Relaxed surfaces of YLaAl2O6 (Pmn21)

Miller indices refer to the conventional cell with roughly a = 7.5 Å, b = 5.3 Å, c = 5.3 Å. A slab's termination, or an adsorbate's site, needn't be the most stable one. Unless it was free, the lattice is the bulk crystal's, which may come from another functional.

A (211) slab (16 Al, 8 La, 48 O and 8 Y atoms), relaxed in r2SCAN with the first 32 atoms held:
80
Lattice="7.5189 0 0 -0.0459 10.6151 0 0 0 26.0021" pbc="T T F"
O 4.69 1.959 11.241
Al 2.822 1.974 11.648
Al 6.555 1.995 11.633
O 4.67 7.036 11.572
Al 2.773 7.3 11.63
Y 0.704 10.023 11.564
La 4.602 9.995 11.591
La 4.747 4.602 11.677
Al 6.558 7.284 11.651
O 0.908 7.691 11.668
Y 1.027 4.503 11.775
O 0.933 2.052 11.897
O 6.447 0.494 12.803
O 2.939 3.494 12.781
O 6.82 5.751 12.752
O 3.05 8.708 12.875
O 2.664 6.125 13.127
O 3.084 0.868 13.178
O 6.244 3.114 13.159
O 6.276 8.384 13.198
O 0.908 9.911 13.895
O 0.933 4.373 14.226
La 0.866 7.333 14.245
Y 4.486 7.36 14.218
La 1.011 1.939 14.331
Al 2.822 4.621 14.305
Al 6.555 4.637 14.284
O 4.69 5.028 14.321
Al 2.773 9.947 14.287
Al 6.558 9.926 14.302
Y 4.81 1.841 14.429
O 4.67 10.004 14.551
O 2.833 1.023 8.006
O 2.922 6.313 8.046
O 6.327 8.248 8.043
O 6.364 2.93 8.069
O 0.899 4.603 8.692
La 0.897 2.009 8.79
La 0.934 7.292 8.833
O 0.898 9.805 8.88
Y 4.607 1.995 8.953
Y 4.71 7.157 9.043
O 4.698 10.263 9.037
Al 6.59 4.432 9.096
O 4.671 4.678 9.135
Al 2.734 4.841 9.089
Al 6.491 9.729 9.061
Al 2.767 10.16 9.071
O 2.7 3.165 10.009
O 6.644 6.133 9.991
O 2.993 8.465 9.96
O 6.816 0.765 10.132
O 2.559 0.434 10.639
O 2.49 5.776 10.616
O 6.449 8.815 10.611
O 6.791 3.54 10.651
O 3.064 3.09 15.318
O 6.695 0.815 15.362
O 6.763 6.088 15.376
O 2.715 8.454 15.37
O 6.447 3.429 15.873
O 2.593 5.802 15.934
O 6.728 8.786 15.919
O 2.55 0.486 15.966
O 4.691 7.261 16.819
Al 6.648 1.758 16.896
Al 2.792 2.213 16.882
Al 6.625 7.066 16.852
Al 2.746 7.474 16.882
O 4.69 1.811 16.98
O 0.904 2.26 16.971
Y 0.86 4.614 16.957
La 4.661 4.673 17.001
Y 0.936 9.791 17.105
La 4.702 9.918 17.07
O 0.911 7.392 17.154
O 6.788 0.279 17.946
O 2.778 3.709 17.902
O 6.634 5.578 17.921
O 2.821 8.939 17.975

A (410) slab (24 Al, 12 La, 72 O and 12 Y atoms), relaxed in r2SCAN:
120
Lattice="5.3004 0 0 0 22.6091 0 0 0 25.7993" pbc="T T F"
O 4.421 9.528 7.803
O 0.497 20.563 7.807
O 0.324 5.25 8.03
O 5.107 16.737 8.105
O 3.792 0.48 8.209
O 1.576 11.805 8.206
La 2.792 16.427 8.235
Al 0.076 10.906 8.29
Al 5.233 22.119 8.328
Y 2.443 5.061 8.418
O 1.272 0.549 8.833
O 2.391 7.3 8.784
La 5.258 7.565 8.808
O 4.076 11.997 8.799
Al 2.707 1.737 8.982
O 3.791 3.252 8.977
Al 2.607 13.138 9.018
O 1.396 14.518 8.989
O 3.025 18.827 8.972
Y 5.276 18.811 8.98
O 1.325 3.013 9.412
O 3.887 14.563 9.525
Al 5.227 4.282 9.587
Y 2.85 10.192 9.616
Al 0.104 15.711 9.714
La 2.535 21.245 9.736
O 0.594 10.065 9.839
O 4.898 21.547 10.034
O 4.027 5.7 10.102
O 1.472 16.956 10.099
O 1.401 5.468 10.443
O 4.056 16.94 10.541
Al 2.655 6.941 10.643
Y 0.088 1.289 10.703
O 3.082 1.253 10.734
O 2.367 12.554 10.705
O 3.856 8.408 10.757
La 5.297 12.707 10.776
Al 2.644 18.27 10.781
O 1.13 19.455 10.833
O 1.17 7.912 11.29
O 5.041 3.622 11.427
La 2.667 3.694 11.512
Al 0.034 9.417 11.523
O 3.794 19.542 11.509
O 0.449 15.037 11.551
Y 2.74 15.265 11.6
O 4.015 10.805 11.721
Al 5.264 20.75 11.675
O 1.41 21.991 11.865
Y 0.057 6.099 12.274
O 1.352 10.564 12.307
O 3.079 6.371 12.427
Al 2.66 11.926 12.443
Al 2.677 0.633 12.503
O 2.354 17.551 12.501
La 5.287 17.653 12.535
O 4.008 21.936 12.459
O 1.239 1.861 12.604
O 3.846 13.428 12.652
O 1.196 12.971 13.147
O 3.889 1.929 13.196
Al 0.027 3.156 13.297
O 1.358 4.463 13.34
La 2.637 8.745 13.265
O 5.004 8.848 13.299
Al 0.01 14.473 13.356
O 0.429 20.028 13.372
O 4.003 15.835 13.492
Y 2.708 20.3 13.525
O 4.06 4.408 13.935
Al 2.614 5.649 14.124
O 1.365 15.594 14.078
Y 0.09 11.134 14.199
O 3.099 11.362 14.248
La 0.016 0.096 14.287
O 1.144 6.857 14.29
Al 2.684 16.982 14.277
O 2.391 0.167 14.372
O 3.82 18.487 14.51
O 3.78 6.943 14.967
Al 5.295 8.129 15.018
La 2.647 13.692 15.023
O 1.206 17.991 15.042
O 0.432 2.537 15.066
Y 2.738 2.5 15.097
O 5.017 13.844 15.094
Al 0.005 19.458 15.157
O 1.405 9.459 15.258
O 4.051 20.93 15.356
O 4.122 9.443 15.7
O 1.377 20.699 15.697
O 2.248 4.852 15.765
O 3.244 16.334 15.96
La 5.185 5.154 16.063
Al 2.755 10.687 16.085
Y 0.2 16.206 16.183
Al 2.577 22.117 16.213
O 1.236 11.836 16.275
O 3.975 0.777 16.388
O 1.141 0.537 16.822
Al 0.057 2.053 16.817
O 0.375 7.572 16.827
Y 2.625 7.588 16.819
O 4.046 11.88 16.81
Al 5.257 13.261 16.781
O 3.922 3.24 16.966
O 1.425 14.401 17.001
La 2.607 18.833 16.991
O 5.041 19.099 17.015
Y 5.093 21.338 17.381
Al 2.583 4.28 17.472
Al 2.726 15.493 17.509
O 1.142 3.31 17.59
La 0.142 9.972 17.565
O 4.226 14.594 17.593
O 2.457 9.661 17.694
O 2.975 21.149 17.769
O 3.148 5.836 17.992
O 1.77 16.871 17.997

A (112) slab (20 Al, 10 La, 60 O and 10 Y atoms), relaxed in r2SCAN with the first 37 atoms held:
100
Lattice="9.1971 0 0 -3.0128 10.1786 0 0 0 27.0429" pbc="T T F"
O 4.749 1.962 11.443
Al 5.404 3.725 11.813
Al 3.876 8.789 11.828
O 6.026 5.509 12.056
Y 2.442 2.963 12.345
O 7.428 0.335 12.435
O 0.198 10.044 12.394
O 1.809 5.332 12.492
Y 0.69 7.758 12.525
O 6.94 3.032 12.729
O 5.389 8.068 12.762
Al 8.453 1.872 12.943
Al 6.925 6.936 12.958
O -0.679 5.94 13.238
O 0.718 0.72 13.318
O 2.76 8.487 13.344
O 0.372 3.357 13.369
La 5.322 0.864 13.542
O 4.488 3.704 13.484
La 3.915 6.074 13.469
O -1.356 8.432 13.705
Al 2.311 0.016 14.075
Al 0.784 5.079 14.091
O 2.934 1.8 14.318
Y 5.534 9.433 14.608
O 6.303 6.335 14.656
O 1.323 6.804 14.698
O 7.914 1.622 14.754
Y 6.795 4.048 14.787
O 2.297 4.358 15.024
O 0.835 9.501 14.991
Al 3.833 3.227 15.221
Al 2.348 8.341 15.205
O 5.426 2.231 15.501
O -0.332 4.778 15.606
O 3.81 7.189 15.581
O 3.464 9.826 15.631
O 4.116 9.109 7.668
O 1.94 2.552 7.948
O 0.382 7.346 7.934
Y 2.421 0.418 8.179
O 5.548 4.911 8.159
Y 0.746 5.208 8.229
O -0.69 3.322 8.421
Al 5.556 9.3 8.558
Al 7.046 4.254 8.702
O -2.356 8.111 8.721
O 0.272 0.633 8.772
O 2.757 5.769 8.832
O 4.451 0.972 8.883
La 3.892 3.441 8.899
La 2.384 8.278 8.851
O -1.31 5.706 9.239
Al 0.669 2.382 9.395
Al -0.721 7.486 9.46
O -0.109 9.22 9.835
Y 5.591 6.587 10.044
O 1.298 4.031 10.147
O 6.374 3.481 10.168
O 4.885 9.109 10.231
Y 6.769 1.255 10.369
O 2.263 1.531 10.41
O 0.818 6.705 10.479
Al 3.846 0.464 10.71
Al 2.367 5.638 10.694
O 2.416 9.645 10.913
O -0.372 2.036 10.992
O 3.828 4.435 11.019
O 3.508 7.087 11.046
O -1.663 7.413 11.182
La -2.186 9.772 11.297
La -0.719 4.591 11.397
O -1.631 10.151 15.676
La 0.736 2.362 15.838
La -0.894 7.317 15.885
O 4.761 4.689 15.952
Al 6.918 1.323 16.498
Al 5.365 6.448 16.506
O 6.105 8.204 16.698
O 3.226 2.67 16.874
Y 2.398 5.732 16.859
Y 3.763 0.424 17.007
O 7.513 3.075 17.001
O 1.78 8.105 16.961
O 8.416 0.462 17.252
O 6.917 5.595 17.265
Al -0.694 4.653 17.387
Al -2.201 9.798 17.377
O 0.897 3.764 17.822
O 5.685 1.002 17.854
O 0.287 6.197 17.894
O -0.656 8.823 17.86
O 4.205 6.332 17.959
O 1.715 1.065 18.106
La 5.245 3.65 18.149
La 3.725 8.799 18.229
Al 2.196 2.723 18.425
Al 0.703 7.83 18.436
O 3.451 3.333 19.401
O 1.915 8.39 19.495

A (310) slab (20 Al, 10 La, 60 O and 10 Y atoms), relaxed in r2SCAN:
100
Lattice="5.3004 0 0 0 17.6663 0 0 0 27.0229" pbc="T T F"
O 0.49 3.029 7.986
O 3.37 11.963 7.995
La 2.827 16.596 8.025
O 5.122 16.875 7.954
O 1.327 14.507 8.504
Al 5.297 4.539 8.687
O 3.882 5.547 8.719
Al 2.664 13.383 8.676
Y 0.005 1.2 9.019
O 3.043 1.174 8.996
O 0.508 10.259 9.037
Y 2.661 10.224 9.129
O 3.904 14.57 9.158
O 1.362 5.483 9.288
Al 0.122 15.67 9.472
Al 2.762 6.706 9.597
O 3.811 8.26 9.724
O 1.528 16.83 9.934
La 2.605 3.539 10.025
La 5.226 12.419 10.01
O 1.323 7.8 10.237
O 2.282 12.532 10.201
O 4.971 3.773 10.327
Al 0.048 9.155 10.434
O 4.098 16.827 10.388
Al 2.684 0.449 10.752
O 1.171 1.606 10.925
O 4.015 10.614 11.028
Y 0.145 6.032 11.247
O 0.447 14.798 11.176
O 3.156 6.036 11.285
O 1.419 10.295 11.44
Y 2.717 15.081 11.397
O 3.832 1.664 11.595
Al 2.638 11.695 11.849
Al 0.021 2.851 11.898
O 1.497 4.037 12.179
La 2.694 8.403 12.249
O 3.822 13.16 12.16
O 5.063 8.4 12.252
O 2.398 17.199 12.364
La 0.013 17.359 12.424
O 1.159 12.566 12.621
O 4.089 3.971 12.792
Al 0.032 14.03 12.887
Al 2.729 5.25 12.984
O 1.265 6.433 13.188
Y 0.097 10.636 13.344
O 4.11 15.463 13.379
O 0.474 1.98 13.513
O 3.124 10.919 13.51
O 1.46 15.102 13.644
Y 2.747 2.263 13.678
O 3.915 6.466 13.835
Al 0.079 7.649 14.039
Al 2.682 16.536 14.135
O 1.439 8.927 14.231
O 3.81 0.333 14.402
La 2.663 13.206 14.599
O 5.048 13.366 14.659
La 0.043 4.496 14.773
O 2.413 4.499 14.771
O 4.147 8.862 14.844
O 1.172 17.406 14.862
Al 2.672 10.048 15.125
Al 5.288 1.204 15.173
O 1.182 11.235 15.428
O 4.069 2.604 15.583
Y 0.066 15.484 15.626
O 0.506 6.862 15.738
Y 2.795 6.867 15.775
O 3.097 15.767 15.847
O 1.365 2.284 15.995
O 3.822 11.293 16.098
Al 0.034 12.45 16.271
Al 2.698 3.743 16.589
O 1.448 13.739 16.635
O 2.321 9.126 16.696
O 4.932 0.367 16.822
O 3.974 5.099 16.786
La 2.575 0.479 17.013
La 5.256 9.36 16.998
O 4.179 13.736 17.089
O 1.161 4.639 17.299
Al 0.112 6.193 17.426
Al 2.773 14.895 17.551
O 4.012 7.416 17.735
Y 0.01 2.675 17.894
O 1.254 15.995 17.865
O 3.158 2.64 17.986
O 0.393 11.725 18.027
Y 2.656 11.699 18.004
O 1.232 7.352 18.304
Al 2.647 8.36 18.336
Al 0.014 17.183 18.347
O 3.977 16.058 18.518
O 0.72 0.936 19.028
O 3.14 9.869 19.037
La 0.177 13.969 18.998
O 2.472 13.69 19.068
